Relaxed structures: Fm-3m MgS(100) on Pm-3m SrTiO3(100)

5 cells of MgS(100) on 4 of SrTiO3(100), with [031] along [010]; the film is strained by −4.7% and −4.7% in the plane and +3.2% along its normal. The learned potential PET-MAD placed the film on the substrate, for up to three pairs of terminations. DFT then relaxed up to 6 Å on each side of the interface, with the rest of the substrate held and the rest of the film rigid, and the same atoms of each slab alone.

The interface (35 Mg, 60 O, 35 S, 20 Sr and 20 Ti atoms), relaxed in r2SCAN+rVV10:
170
Lattice="7.804 0 0 0 7.804 0 0 0 50.4" pbc="T T F"
O 1.989 0.035 6.846
O 5.891 0.035 6.846
O 1.989 3.937 6.846
O 5.891 3.937 6.846
Ti 1.89 1.905 6.94
Ti 5.792 1.905 6.94
O 0.046 1.979 6.853
O 3.948 1.979 6.853
Ti 1.89 5.806 6.94
Ti 5.792 5.806 6.94
O 0.046 5.881 6.853
O 3.948 5.881 6.853
Sr 3.867 3.886 8.681
Sr 7.769 3.886 8.681
Sr 3.867 7.787 8.681
Sr 7.769 7.787 8.681
O 1.97 1.957 8.781
O 5.872 1.957 8.781
O 1.97 5.859 8.781
O 5.872 5.859 8.781
O 1.979 0.001 10.732
O 5.881 0.001 10.732
Ti 1.908 1.948 10.749
Ti 5.81 1.948 10.749
O 0.022 1.952 10.731
O 3.924 1.952 10.731
O 1.979 3.902 10.732
O 5.881 3.902 10.732
Ti 1.908 5.85 10.749
Ti 5.81 5.85 10.749
O 0.022 5.854 10.731
O 3.924 5.854 10.731
Sr 0 0 12.67
Sr 3.902 0 12.67
O 1.951 1.951 12.67
O 5.853 1.951 12.67
Sr 0 3.902 12.67
Sr 3.902 3.902 12.67
O 1.951 5.853 12.67
O 5.853 5.853 12.67
O 1.951 0 14.621
O 5.853 0 14.621
O 0 1.951 14.621
Ti 1.951 1.951 14.621
O 3.902 1.951 14.621
Ti 5.853 1.951 14.621
O 1.951 3.902 14.621
O 5.853 3.902 14.621
O 0 5.853 14.621
Ti 1.951 5.853 14.621
O 3.902 5.853 14.621
Ti 5.853 5.853 14.621
Sr 0 0 16.572
Sr 3.902 0 16.572
O 1.951 1.951 16.572
O 5.853 1.951 16.572
Sr 0 3.902 16.572
Sr 3.902 3.902 16.572
O 1.951 5.853 16.572
O 5.853 5.853 16.572
O 1.951 0 18.523
O 5.853 0 18.523
O 0 1.951 18.523
Ti 1.951 1.951 18.523
O 3.902 1.951 18.523
Ti 5.853 1.951 18.523
O 1.951 3.902 18.523
O 5.853 3.902 18.523
O 0 5.853 18.523
Ti 1.951 5.853 18.523
O 3.902 5.853 18.523
Ti 5.853 5.853 18.523
Sr 3.926 0.021 20.432
Sr 7.782 0.024 20.433
O 5.857 1.954 20.443
Sr 3.922 3.875 20.432
Sr 7.777 3.879 20.432
O 1.952 1.949 20.459
O 1.95 5.856 20.505
O 5.853 5.852 20.459
O 3.901 1.908 22.395
O 0.007 1.993 22.401
O 5.811 3.907 22.402
Ti 1.946 5.849 22.398
O 5.896 7.801 22.394
Ti 1.946 1.947 22.486
Ti 5.848 1.947 22.474
O 1.994 3.925 22.464
O 0.021 5.81 22.47
O 3.879 5.896 22.469
Ti 5.847 5.85 22.485
O 1.907 7.782 22.476
Sr 3.857 0.041 24.208
Sr 0.037 3.854 24.206
Sr 3.939 3.938 24.206
Sr 7.751 7.757 24.208
O 5.857 1.949 24.325
O 1.965 1.961 24.343
O 5.851 5.862 24.343
O 1.948 5.845 24.605
Mg 1.945 5.839 26.556
S 2.767 0.345 27.323
S 1.12 3.524 27.324
S 4.258 5.011 27.321
S 7.436 6.659 27.327
S 5.845 1.932 27.532
Mg 0.415 1.184 27.686
Mg 3.472 2.684 27.68
Mg 6.596 4.305 27.685
Mg 5.096 7.363 27.682
Mg 2.732 0.317 30.12
Mg 5.845 1.933 30.12
Mg 1.156 3.55 30.119
Mg 4.229 5.047 30.121
Mg 7.463 6.622 30.117
S 0.409 1.179 30.184
S 3.479 2.688 30.182
S 6.6 4.3 30.183
S 1.944 5.835 30.235
S 5.091 7.369 30.183
S 2.724 0.372 32.846
Mg 0.383 1.153 32.846
S 5.846 1.933 32.846
Mg 3.505 2.713 32.846
S 1.163 3.494 32.846
Mg 6.626 4.274 32.846
S 4.285 5.054 32.846
Mg 1.944 5.835 32.846
S 7.407 6.615 32.846
Mg 5.065 7.396 32.846
Mg 2.724 0.372 35.519
S 0.383 1.153 35.519
Mg 5.846 1.933 35.519
S 3.505 2.713 35.519
Mg 1.163 3.494 35.519
S 6.626 4.274 35.519
Mg 4.285 5.054 35.519
S 1.944 5.835 35.519
Mg 7.407 6.615 35.519
S 5.065 7.396 35.519
S 2.724 0.372 38.192
Mg 0.383 1.153 38.192
S 5.846 1.933 38.192
Mg 3.505 2.713 38.192
S 1.163 3.494 38.192
Mg 6.626 4.274 38.192
S 4.285 5.054 38.192
Mg 1.944 5.835 38.192
S 7.407 6.615 38.192
Mg 5.065 7.396 38.192
S 0.382 1.15 40.828
S 3.504 2.71 40.828
S 6.625 4.271 40.828
S 1.943 5.832 40.828
S 5.064 7.393 40.828
Mg 2.723 0.369 40.932
Mg 5.844 1.93 40.932
Mg 1.162 3.491 40.932
Mg 4.283 5.052 40.932
Mg 7.405 6.613 40.932
Mg 0.384 1.148 43.387
Mg 3.506 2.709 43.387
Mg 6.627 4.27 43.387
Mg 1.945 5.831 43.387
Mg 5.066 7.391 43.387
S 2.727 0.367 43.606
S 5.848 1.928 43.606
S 1.166 3.489 43.606
S 4.287 5.049 43.606
S 7.409 6.61 43.606

The strained slab of Fm-3m MgS(100) alone (35 Mg and 35 S atoms), relaxed in r2SCAN+rVV10:
70
Lattice="7.804 0 0 0 7.804 0 0 0 30.24" pbc="T T F"
S 2.724 0.372 7.024
S 5.846 1.933 7.024
S 1.163 3.494 7.024
S 4.285 5.055 7.024
S 7.406 6.615 7.024
Mg 0.383 1.153 7.24
Mg 3.504 2.714 7.24
Mg 6.626 4.274 7.24
Mg 1.944 5.835 7.24
Mg 5.065 7.396 7.24
Mg 2.724 0.373 9.719
Mg 5.846 1.934 9.72
Mg 1.163 3.495 9.72
Mg 4.285 5.055 9.72
Mg 7.407 6.616 9.719
S 0.383 1.153 9.795
S 3.505 2.714 9.795
S 6.626 4.275 9.795
S 1.944 5.836 9.795
S 5.065 7.396 9.795
S 2.725 0.374 12.449
Mg 0.384 1.155 12.449
S 5.847 1.935 12.449
Mg 3.506 2.715 12.449
S 1.164 3.496 12.449
Mg 6.627 4.276 12.449
S 4.286 5.057 12.449
Mg 1.945 5.837 12.449
S 7.407 6.617 12.449
Mg 5.066 7.398 12.449
Mg 2.725 0.374 15.122
S 0.384 1.155 15.122
Mg 5.847 1.935 15.122
S 3.506 2.715 15.122
Mg 1.164 3.496 15.122
S 6.627 4.276 15.122
Mg 4.286 5.057 15.122
S 1.945 5.837 15.122
Mg 7.407 6.617 15.122
S 5.066 7.398 15.122
S 2.725 0.374 17.795
Mg 0.384 1.155 17.795
S 5.847 1.935 17.795
Mg 3.506 2.715 17.795
S 1.164 3.496 17.795
Mg 6.627 4.276 17.795
S 4.286 5.057 17.795
Mg 1.945 5.837 17.795
S 7.407 6.617 17.795
Mg 5.066 7.398 17.795
S 0.383 1.152 20.431
S 3.505 2.712 20.431
S 6.626 4.273 20.431
S 1.944 5.834 20.431
S 5.065 7.395 20.431
Mg 2.724 0.371 20.535
Mg 5.845 1.932 20.535
Mg 1.163 3.493 20.535
Mg 4.284 5.054 20.535
Mg 7.406 6.615 20.535
Mg 0.385 1.15 22.99
Mg 3.506 2.711 22.99
Mg 6.628 4.272 22.99
Mg 1.946 5.833 22.99
Mg 5.067 7.394 22.99
S 2.728 0.369 23.209
S 5.849 1.93 23.209
S 1.167 3.491 23.209
S 4.288 5.051 23.209
S 7.41 6.612 23.209

The interface (35 Mg, 60 O, 35 S, 20 Sr and 20 Ti atoms), relaxed in r2SCAN+rVV10:
170
Lattice="7.804 0 0 0 7.804 0 0 0 50.4" pbc="T T F"
O 1.948 1.948 6.94
O 5.85 1.948 6.94
O 1.948 5.85 6.94
O 5.85 5.85 6.94
Sr 0.004 0.002 7.149
Sr 3.906 0.002 7.149
Sr 0.004 3.904 7.149
Sr 3.906 3.904 7.149
Ti 1.952 1.952 8.841
Ti 5.854 1.952 8.841
Ti 1.952 5.854 8.841
Ti 5.854 5.854 8.841
O 3.901 1.949 8.886
O 7.803 1.949 8.886
O 1.95 3.9 8.885
O 5.852 3.9 8.885
O 3.901 5.851 8.886
O 7.803 5.851 8.886
O 1.95 7.802 8.885
O 5.852 7.802 8.885
Sr 0.002 0.001 10.894
Sr 3.904 0.001 10.894
O 1.95 1.949 10.852
O 5.852 1.949 10.852
Sr 0.002 3.903 10.894
Sr 3.904 3.903 10.894
O 1.95 5.851 10.852
O 5.852 5.851 10.852
O 1.951 0 12.787
O 5.853 0 12.787
O 0 1.951 12.787
Ti 1.951 1.951 12.787
O 3.902 1.951 12.787
Ti 5.853 1.951 12.787
O 1.951 3.902 12.787
O 5.853 3.902 12.787
O 0 5.853 12.787
Ti 1.951 5.853 12.787
O 3.902 5.853 12.787
Ti 5.853 5.853 12.787
Sr 0 0 14.738
Sr 3.902 0 14.738
O 1.951 1.951 14.738
O 5.853 1.951 14.738
Sr 0 3.902 14.738
Sr 3.902 3.902 14.738
O 1.951 5.853 14.738
O 5.853 5.853 14.738
O 1.951 0 16.689
O 5.853 0 16.689
O 0 1.951 16.689
Ti 1.951 1.951 16.689
O 3.902 1.951 16.689
Ti 5.853 1.951 16.689
O 1.951 3.902 16.689
O 5.853 3.902 16.689
O 0 5.853 16.689
Ti 1.951 5.853 16.689
O 3.902 5.853 16.689
Ti 5.853 5.853 16.689
Sr 0 0 18.64
Sr 3.902 0 18.64
O 1.951 1.951 18.64
O 5.853 1.951 18.64
Sr 0 3.902 18.64
Sr 3.902 3.902 18.64
O 1.951 5.853 18.64
O 5.853 5.853 18.64
O 0.021 2.016 20.53
O 5.8 3.924 20.536
O 0.014 5.793 20.533
O 1.91 7.787 20.506
O 5.922 0.017 20.605
Ti 1.909 1.946 20.559
O 3.916 1.9 20.596
Ti 5.822 1.929 20.555
Ti 5.843 5.826 20.597
Ti 1.911 5.879 20.592
O 2.017 3.891 20.672
O 3.909 5.909 20.664
O 1.912 1.725 22.514
O 5.969 2.089 22.477
Sr 3.905 3.911 22.544
Sr 7.778 3.899 22.587
O 6.013 5.852 22.552
O 1.811 5.974 22.599
Sr 3.862 7.762 22.607
Sr 7.738 7.776 22.608
O 3.961 2.046 24.202
O 5.836 0.105 24.288
Ti 1.89 1.853 24.342
Ti 5.769 1.953 24.304
O 1.939 3.86 24.276
O 3.927 5.814 24.302
O 0.075 1.91 24.412
O 5.897 3.995 24.474
Ti 1.911 5.684 24.485
Ti 5.747 5.828 24.474
O 2.244 0.028 24.768
O 0.085 5.935 24.836
Mg 3.037 7.624 26.648
Mg 7.788 5.971 26.938
S 5.412 6.66 26.999
S 2.333 5.226 27.089
S 3.879 2.043 27.335
S 6.995 3.576 27.436
S 0.76 0.514 27.485
Mg 4.664 4.371 27.507
Mg 6.241 1.199 27.656
Mg 1.509 2.874 27.655
Mg 0.799 0.451 30.028
Mg 6.985 3.625 30.024
S 6.216 1.245 30.137
Mg 3.864 2.005 30.055
S 1.547 2.859 30.139
S 4.61 4.384 30.054
S 7.749 5.948 30.073
S 3.13 7.492 30.133
Mg 2.279 5.23 30.163
Mg 5.43 6.703 30.21
S 0.752 0.482 32.78
Mg 6.215 1.262 32.78
S 3.873 2.042 32.78
Mg 1.532 2.823 32.78
S 6.995 3.603 32.78
Mg 4.654 4.384 32.78
S 2.312 5.164 32.78
Mg 7.775 5.944 32.78
S 5.434 6.725 32.78
Mg 3.093 7.505 32.78
Mg 0.752 0.482 35.453
S 6.215 1.262 35.453
Mg 3.873 2.042 35.453
S 1.532 2.823 35.453
Mg 6.995 3.603 35.453
S 4.654 4.384 35.453
Mg 2.312 5.164 35.453
S 7.775 5.944 35.453
Mg 5.434 6.725 35.453
S 3.093 7.505 35.453
S 0.752 0.482 38.126
Mg 6.215 1.262 38.126
S 3.873 2.042 38.126
Mg 1.532 2.823 38.126
S 6.995 3.603 38.126
Mg 4.654 4.384 38.126
S 2.312 5.164 38.126
Mg 7.775 5.944 38.126
S 5.434 6.725 38.126
Mg 3.093 7.505 38.126
S 6.213 1.259 40.762
S 1.531 2.82 40.762
S 4.653 4.381 40.762
S 7.774 5.941 40.762
S 3.092 7.502 40.762
Mg 0.75 0.479 40.866
Mg 3.872 2.04 40.866
Mg 6.993 3.6 40.866
Mg 2.311 5.161 40.866
Mg 5.432 6.722 40.866
Mg 6.215 1.258 43.321
Mg 1.533 2.819 43.321
Mg 4.655 4.379 43.321
Mg 7.776 5.94 43.321
Mg 3.094 7.501 43.321
S 0.754 0.477 43.54
S 3.876 2.037 43.54
S 6.997 3.598 43.54
S 2.315 5.159 43.54
S 5.436 6.72 43.54
